Relaxed structures: Fr2RuF6

One point defect at a time was put into Fr2RuF6: Fr vacancy; Ru interstitial; Fr interstitial. The perfect cell has 27 atoms. Its lattice was held, and the atoms relaxed.

Fr2RuF6 (P-3m1), spin-polarized, relaxed in r2SCAN:
{"group": "P-3m1", "cell": {"a": 6.353, "c": 5.09}, "sites": [["F", "6i", 0.1458, 0.2916, 0.2116], ["Fr", "2d", "1/3", "2/3", 0.7058], ["Ru", "1a", 0, 0, 0]]}

Fr2RuF6 (P-3m1), spin-polarized, relaxed in PBEsol:
{"group": "P-3m1", "cell": {"a": 6.286, "c": 5.127}, "sites": [["F", "6i", 0.1471, 0.2942, 0.7902], ["Fr", "2d", "1/3", "2/3", 0.2943], ["Ru", "1a", 0, 0, 0]]}

A neutral Fr vacancy in Fr2RuF6 (P-3m1), 27-atom cell, spin-polarized, relaxed in r2SCAN:
{"group": "R3", "cell": {"a": 11.004, "c": 15.27}, "sites": [["F", "9b", 0.0012, 0.5252, 0.5969], ["F", "9b", 0.0027, 0.5235, 0.2615], ["F", "9b", 0.0061, 0.8099, 0.4061], ["F", "9b", 0.1423, 0.6721, 0.7339], ["F", "9b", 0.1482, 0.8122, 0.2642], ["F", "9b", 0.1502, 0.6672, 0.4024], ["Fr", "3a", 0, 0, 0.5637], ["Fr", "3a", 0, 0, 0.9], ["Fr", "9b", 0.004, 0.3241, 0.1031], ["Ru", "9b", 0.0049, 0.6695, 0.3324]]}

A neutral Ru interstitial in Fr2RuF6 (P-3m1), 27-atom cell, spin-polarized, relaxed in r2SCAN:
{"group": "P-1", "cell": {"a": 8.141, "b": 8.141, "c": 8.141, "alpha": 85.04, "beta": 85.04, "gamma": 85.04}, "sites": [["F", "2i", 0.0576, 0.919, 0.2154], ["F", "2i", 0.0649, 0.2601, 0.4508], ["F", "2i", 0.0787, 0.784, 0.9217], ["F", "2i", 0.2064, 0.465, 0.157], ["F", "2i", 0.2255, 0.0654, 0.9359], ["F", "2i", 0.2284, 0.5887, 0.4587], ["F", "2i", 0.3539, 0.1512, 0.2725], ["F", "2i", 0.3783, 0.2572, 0.5752], ["F", "2i", 0.4973, 0.4322, 0.2852], ["Fr", "2i", 0.1547, 0.4212, 0.8315], ["Fr", "2i", 0.2667, 0.9137, 0.587], ["Fr", "2i", 0.4114, 0.7759, 0.1062], ["Ru", "1a", 0, 0, 0], ["Ru", "1g", 0, 0.5, 0.5], ["Ru", "2i", 0.285, 0.3593, 0.3682]]}

A neutral Ru interstitial in Fr2RuF6 (P-3m1), 27-atom cell, spin-polarized, relaxed in PBEsol:
{"group": "P-1", "cell": {"a": 8.112, "b": 8.112, "c": 8.112, "alpha": 84.31, "beta": 84.31, "gamma": 84.31}, "sites": [["F", "2i", 0.0665, 0.7728, 0.9366], ["F", "2i", 0.0743, 0.9184, 0.2176], ["F", "2i", 0.1592, 0.21, 0.4703], ["F", "2i", 0.2189, 0.0568, 0.921], ["F", "2i", 0.2769, 0.351, 0.1544], ["F", "2i", 0.2912, 0.4965, 0.4343], ["F", "2i", 0.424, 0.6259, 0.7454], ["F", "2i", 0.4454, 0.0618, 0.2635], ["F", "2i", 0.4576, 0.2259, 0.5899], ["Fr", "2i", 0.1123, 0.4061, 0.7779], ["Fr", "2i", 0.1632, 0.8406, 0.5806], ["Fr", "2i", 0.4085, 0.736, 0.0865], ["Ru", "1a", 0, 0, 0], ["Ru", "1f", 0.5, 0, 0.5], ["Ru", "2i", 0.3708, 0.2821, 0.3617]]}
